Relaxed point defects in AlInP2 (I-42d)

Each is one defect in a periodic cell, named by the atoms that it adds and removes. Nearby atoms may have rearranged, and its site needn't be the most stable one. Unless it was free, the lattice is the bulk crystal's, which may come from another functional.

Si in place of one P atom (Al12In12P23Si, charge +1), loosely relaxed in r2SCAN+rVV10:
48
Lattice="2.8379 -8.5136 -5.649 2.8379 8.5136 -5.649 8.5136 -2.8379 5.649" pbc="T T T"
P 4.883 -0.912 -9.716
Al 5.803 -2.745 -8.39
In 8.548 -0.074 -8.445
Al 5.554 2.836 -8.397
P 4.251 -4.074 -7.112
P 7.179 -1.58 -6.916
P 4.216 1.63 -6.903
In 5.523 -5.828 -5.711
Al 8.499 2.81 -5.679
In 11.318 -0.059 -5.643
In 5.709 0.02 -5.607
Al 8.484 -2.914 -5.532
Al 2.814 2.889 -5.545
P 4.121 -1.443 -4.287
P 7.133 -4.39 -4.229
P 9.777 -1.45 -4.174
P 7.261 1.443 -4.19
P 4.116 4.326 -4.19
Si 3.713 -7.515 -3.998
Al 2.874 -0.016 -2.916
Al 8.488 -5.698 -2.815
In 5.646 -2.862 -2.832
Al 8.519 0.012 -2.793
In 5.67 2.865 -2.793
In 11.391 -2.752 -2.728
P 9.864 -10.019 -1.564
P 1.484 -1.357 -1.58
P 7.1 -6.982 -1.406
P 4.237 -4.438 -1.424
P 9.951 -4.42 -1.449
P 7.09 -1.279 -1.44
P 4.243 1.232 -1.443
P 9.987 1.303 -1.397
P 7.1 4.494 -1.41
In 8.492 2.869 -0.127
Al 11.342 -5.696 -0.026
In 2.847 -2.843 -0.02
In 8.525 -2.838 -0.036
Al 5.695 0.001 -0.039
P 10.082 -7.147 1.36
P 6.933 -4.265 1.351
P 4.418 -1.41 1.354
P 10.057 -1.416 1.416
P 6.957 1.492 1.361
In 8.506 -5.711 2.702
Al 5.661 -2.835 2.721
In 8.505 0.064 2.754
Al 8.547 -2.82 5.189

Si in place of one P atom (Al12In12P23Si, charge +3, atomic moments summing to 0.9 μB), loosely relaxed in r2SCAN+rVV10:
48
Lattice="2.8379 -8.5136 -5.649 2.8379 8.5136 -5.649 8.5136 -2.8379 5.649" pbc="T T T"
Si 6.247 0.68 -9.51
Al 5.763 -2.798 -8.428
In 8.595 -0.133 -8.433
Al 5.513 2.882 -8.366
P 4.237 -4.065 -7.112
P 7.113 -1.571 -6.957
P 4.213 1.577 -6.94
In 5.941 -5.43 -5.9
In 11.314 -0.038 -5.678
Al 8.496 2.805 -5.68
Al 2.859 -2.822 -5.646
Al 8.557 -2.813 -5.565
In 5.694 0.022 -5.569
Al 2.821 2.896 -5.566
P 7.258 -4.229 -4.169
P 4.116 -1.421 -4.244
P 9.789 -1.374 -4.183
P 7.267 1.442 -4.202
P 4.131 4.299 -4.203
P 13.18 -3.938 -4.098
Al 2.854 0.02 -2.894
Al 8.53 -5.688 -2.811
In 5.649 -2.803 -2.798
Al 8.514 0.039 -2.776
In 5.708 2.862 -2.811
In 11.28 -2.767 -2.714
P 9.875 -10.026 -1.554
P 1.496 -1.37 -1.571
P 7.074 -6.965 -1.457
P 4.259 -4.457 -1.461
P 9.93 -4.429 -1.395
P 7.104 -1.258 -1.412
P 4.268 1.236 -1.425
P 9.985 1.314 -1.39
P 7.102 4.493 -1.406
In 8.498 2.879 -0.093
In 2.847 -2.882 -0.036
In 8.511 -2.83 -0.012
Al 5.732 0.029 -0.011
P 10.109 -7.166 1.314
P 6.934 -4.276 1.349
P 4.418 -1.424 1.315
P 10.077 -1.415 1.397
P 6.984 1.49 1.395
In 8.506 -5.735 2.701
Al 5.658 -2.853 2.733
In 8.535 0.028 2.757
Al 8.409 -3.001 5.17

Si in place of one P atom (Al12In12P23Si, charge +2, atomic moments summing to 0.5 μB), loosely relaxed in r2SCAN+rVV10:
48
Lattice="2.8379 -8.5136 -5.649 2.8379 8.5136 -5.649 8.5136 -2.8379 5.649" pbc="T T T"
Al 5.794 -2.75 -8.402
In 8.562 -0.08 -8.359
Al 5.563 2.864 -8.324
P 4.24 -4.071 -7.131
P 7.155 -1.586 -6.907
P 4.221 1.606 -6.903
In 5.575 -5.762 -5.751
In 5.66 5.67 -5.665
In 11.305 -0.083 -5.639
In 5.699 0.01 -5.577
Al 8.495 2.812 -5.644
Al 8.487 -2.915 -5.528
Al 2.815 2.885 -5.545
P 4.111 -1.454 -4.274
P 7.135 -4.375 -4.215
P 9.767 -1.456 -4.166
P 7.256 1.434 -4.18
P 4.112 4.316 -4.192
P 13.391 -3.754 -4.08
Si 3.674 -7.568 -4.032
Al 2.864 -0.017 -2.918
Al 8.495 -5.697 -2.814
In 5.645 -2.85 -2.822
Al 8.508 0.004 -2.78
In 5.663 2.859 -2.791
In 11.379 -2.765 -2.726
P 9.849 -10.009 -1.585
P 1.482 -1.373 -1.593
P 7.102 -6.962 -1.387
P 4.255 -4.429 -1.403
P 9.946 -4.427 -1.439
P 7.082 -1.283 -1.425
P 4.236 1.225 -1.445
P 9.989 1.286 -1.401
P 7.088 4.491 -1.411
In 8.47 2.843 -0.151
Al 11.348 -5.7 -0.024
In 8.522 -2.841 -0.033
Al 5.687 0.008 -0.033
P 10.111 -7.195 1.344
P 4.381 -1.394 1.348
P 6.936 -4.262 1.363
P 10.058 -1.422 1.408
P 6.949 1.489 1.361
In 8.506 -5.736 2.705
Al 5.638 -2.832 2.728
In 8.504 0.059 2.736
Al 8.507 -2.85 5.151

Si in place of one P atom (Al32In32P63Si, charge -1), relaxed in r2SCAN+rVV10:
128
Lattice="0 -11.3515 -11.298 -11.3515 0 -11.298 11.3515 0 -11.298" pbc="T T T"
In -2.813 -11.345 -31.08
Al -0.01 -8.495 -31.029
P -1.447 -9.763 -29.626
Al -2.852 -8.513 -28.223
P -4.106 -9.936 -26.822
P 1.58 -9.94 -26.835
P -1.579 -7.084 -26.828
Al -8.508 -11.346 -25.404
Al 8.5 -11.349 -25.428
In 0.002 -8.515 -25.434
Al -2.841 -5.678 -25.412
P -7.083 -10.077 -24.011
P -1.411 -10.087 -24.006
P 4.268 -10.087 -24.009
P -4.266 -6.934 -24.006
P 1.414 -6.938 -24.01
P -1.416 -4.416 -24.012
Al -5.687 -11.35 -22.591
Al 5.682 -11.348 -22.588
In -8.544 -8.537 -22.563
In -2.843 -8.513 -22.601
In 2.842 -8.511 -22.605
Al -5.675 -5.675 -22.58
Al 0.001 -5.672 -22.591
Si -10.132 -9.92 -21.187
P -4.416 -9.924 -21.181
P 1.264 -9.923 -21.182
P 6.947 -9.924 -21.184
P -6.921 -7.097 -21.19
P -1.262 -7.097 -21.184
P 4.419 -7.099 -21.185
P -4.419 -4.249 -21.178
P 1.261 -4.245 -21.187
P -1.278 -1.452 -21.194
In -8.547 -11.32 -19.82
In 2.842 -11.349 -19.776
Al -5.684 -8.511 -19.757
Al 0 -8.51 -19.765
Al 5.684 -8.512 -19.766
In -8.505 -5.695 -19.779
In -2.839 -5.671 -19.774
In 2.839 -5.668 -19.786
Al -5.672 -2.835 -19.757
Al 0.004 -2.83 -19.76
P -7.095 -9.783 -18.353
P -1.425 -9.775 -18.359
P 4.255 -9.772 -18.358
P -4.245 -7.251 -18.356
P 1.428 -7.247 -18.362
P 7.103 -7.244 -18.358
P -7.1 -4.098 -18.358
P -1.422 -4.102 -18.355
P 4.251 -4.098 -18.359
P -4.242 -1.569 -18.36
P 1.441 -1.588 -18.355
P -9.928 -7.227 -18.328
In -5.683 -11.346 -16.963
In -5.672 -5.674 -16.954
In 5.673 -5.675 -16.958
In 0.011 -0.002 -16.977
In 0.001 -11.348 -16.949
Al -8.504 -8.513 -16.945
Al -2.834 -8.51 -16.936
Al 2.839 -8.51 -16.939
In 0.001 -5.675 -16.948
Al -8.508 -2.836 -16.937
Al -2.833 -2.834 -16.939
Al 2.833 -2.838 -16.94
P -4.105 -9.94 -15.544
P 1.579 -9.936 -15.533
P -7.246 -7.086 -15.529
P -1.568 -7.092 -15.526
P 4.1 -7.083 -15.533
P -9.769 -4.262 -15.534
P -4.095 -4.26 -15.533
P 1.581 -4.262 -15.534
P 7.252 -4.263 -15.536
P -7.249 -1.407 -15.534
P -1.569 -1.407 -15.536
P 4.1 -1.412 -15.533
In -5.666 -8.51 -14.131
In 0.013 -8.511 -14.105
In 5.667 -8.517 -14.122
Al -8.508 -5.672 -14.115
Al -2.833 -5.675 -14.114
Al 2.835 -5.671 -14.115
In -5.674 -2.835 -14.128
In 0.002 -2.837 -14.134
In 5.673 -2.838 -14.13
Al -2.836 0 -14.117
Al 2.839 0.001 -14.116
P -1.433 -10.102 -12.739
P -4.254 -6.941 -12.704
P 1.43 -6.922 -12.715
P -7.089 -4.408 -12.706
P -1.408 -4.41 -12.709
P 4.268 -4.412 -12.708
P -9.947 -1.281 -12.737
P -4.261 -1.258 -12.708
P 1.416 -1.263 -12.705
P 7.086 -1.266 -12.712
In -2.81 -8.517 -11.302
Al -5.671 -5.672 -11.295
Al 0.006 -5.683 -11.293
In -8.51 -2.814 -11.302
In -2.839 -2.838 -11.309
In 2.84 -2.842 -11.299
In 8.505 -2.848 -11.301
Al 0.001 0 -11.29
Al 11.335 -0.018 -11.316
P -1.269 -7.082 -9.872
P 1.266 -4.254 -9.88
P -4.417 -4.244 -9.887
P -6.926 -1.428 -9.875
P -1.26 -1.427 -9.884
P 4.418 -1.422 -9.883
In -2.842 -5.666 -8.494
Al -5.678 -2.836 -8.474
Al 0.003 -2.84 -8.465
In -2.842 0 -8.483
P -1.429 -4.098 -7.059
P -4.253 -1.577 -7.063
P 1.428 -1.573 -7.058
In 5.683 0.001 -5.654
In 0.002 -5.665 -5.647
Al -2.84 -2.835 -5.647
P -1.58 -1.414 -4.24
In 0.002 -2.845 -2.842

Si in place of one P atom (Al32In32P63Si, atomic moments summing to 0.5 μB), relaxed in r2SCAN+rVV10:
128
Lattice="0 -11.3515 -11.298 -11.3515 0 -11.298 11.3515 0 -11.298" pbc="T T T"
P -1.461 -9.771 -29.611
Al 2.84 -8.508 -28.235
P -4.11 -9.946 -26.823
P 1.577 -9.934 -26.83
P -1.587 -7.079 -26.817
Al 2.835 -11.349 -25.413
In 0 -8.509 -25.429
Al 2.838 -5.67 -25.411
P -7.07 -10.122 -24.028
P -1.411 -10.084 -24.007
P 4.262 -10.087 -24.008
P -4.269 -6.939 -24.003
P 1.41 -6.931 -24.007
P -1.418 -4.401 -24.003
Al 5.673 -11.349 -22.59
In -8.493 -8.554 -22.643
In -2.836 -8.512 -22.602
In 2.836 -8.51 -22.607
Al 0 -5.666 -22.59
P -4.412 -9.924 -21.182
P 1.261 -9.924 -21.185
P 6.932 -9.92 -21.186
P -6.951 -7.115 -21.177
P -1.26 -7.093 -21.186
P 4.41 -7.096 -21.187
P -4.415 -4.251 -21.182
P 1.262 -4.237 -21.189
P -1.242 -1.385 -21.194
Si -10.157 -9.949 -21.14
In -8.493 -11.311 -19.798
In 8.514 -11.334 -19.779
Al -5.669 -8.514 -19.755
Al 0 -8.509 -19.768
Al 5.671 -8.506 -19.766
In -2.826 -5.663 -19.778
In 2.835 -5.667 -19.786
Al -5.677 -2.835 -19.764
Al 0.02 -2.809 -19.773
Al 5.678 -2.839 -19.766
Al 11.299 -8.48 -19.706
P -1.425 -9.772 -18.364
P 4.247 -9.774 -18.363
P -4.245 -7.235 -18.364
P 1.424 -7.243 -18.365
P 7.089 -7.246 -18.351
P -7.101 -4.108 -18.368
P -1.416 -4.076 -18.372
P 4.246 -4.097 -18.359
P -4.244 -1.574 -18.367
P 1.446 -1.57 -18.355
P -7.078 -9.77 -18.334
P -9.939 -7.229 -18.325
In -5.676 -5.671 -16.952
In 0.001 -5.661 -16.968
In 5.665 -5.67 -16.956
Al -8.513 -2.845 -16.951
In 0.012 0.001 -16.963
Al -2.839 -8.506 -16.949
Al 2.834 -8.51 -16.948
Al 8.489 -8.503 -16.914
In 11.339 -5.665 -16.939
Al -2.833 -2.831 -16.941
Al 2.837 -2.838 -16.935
Al 8.507 -2.839 -16.944
P -1.576 -7.075 -15.552
P -7.242 -1.423 -15.555
P -4.109 -9.928 -15.55
P 1.574 -9.937 -15.545
P -7.251 -7.082 -15.53
P 4.092 -7.089 -15.533
P -9.771 -4.264 -15.539
P -4.094 -4.259 -15.537
P 1.572 -4.266 -15.53
P 7.243 -4.262 -15.532
P -1.569 -1.409 -15.536
P 4.096 -1.415 -15.528
In -0.006 -8.505 -14.152
In -5.676 -8.51 -14.13
In 5.674 -8.508 -14.136
Al -2.835 -5.675 -14.119
Al 2.832 -5.682 -14.114
Al 8.505 -5.666 -14.108
In -5.673 -2.839 -14.132
In -0.001 -2.839 -14.128
In 5.665 -2.844 -14.13
Al -2.832 -0.002 -14.113
Al 8.484 0 -14.147
P -1.46 -10.071 -12.765
P -9.93 -1.288 -12.758
P 1.406 -6.955 -12.704
P -4.264 -6.932 -12.713
P -7.094 -4.403 -12.71
P -1.404 -4.423 -12.71
P 4.252 -4.418 -12.706
P -4.249 -1.273 -12.711
P 1.412 -1.263 -12.708
P 7.08 -1.262 -12.715
Al -0.022 -11.349 -11.423
In -2.839 -8.503 -11.3
Al -5.68 -5.67 -11.297
Al -0.002 -5.686 -11.278
Al 5.667 -5.681 -11.295
In -8.508 -2.818 -11.299
In -2.829 -2.849 -11.304
In 2.832 -2.837 -11.302
In 8.511 -2.822 -11.308
Al -5.661 -0.017 -11.287
Al -0.001 0.001 -11.291
P -1.288 -7.08 -9.868
P 1.261 -4.254 -9.883
P -4.422 -4.246 -9.889
P -6.922 -1.428 -9.874
P -1.258 -1.427 -9.885
P 4.413 -1.426 -9.887
In -2.858 -5.661 -8.478
In 2.823 -5.688 -8.476
Al -0.001 -2.841 -8.465
In -2.837 -0.003 -8.483
In 2.837 0 -8.485
P -1.43 -4.097 -7.058
P -4.252 -1.575 -7.061
P 1.426 -1.576 -7.064
In -5.677 -0.005 -5.654
In -0.004 -0.002 -5.665
In 5.678 0 -5.668
P -1.583 -1.413 -4.245
In -0.007 -2.852 -2.858
Al 2.842 -0.011 -2.85
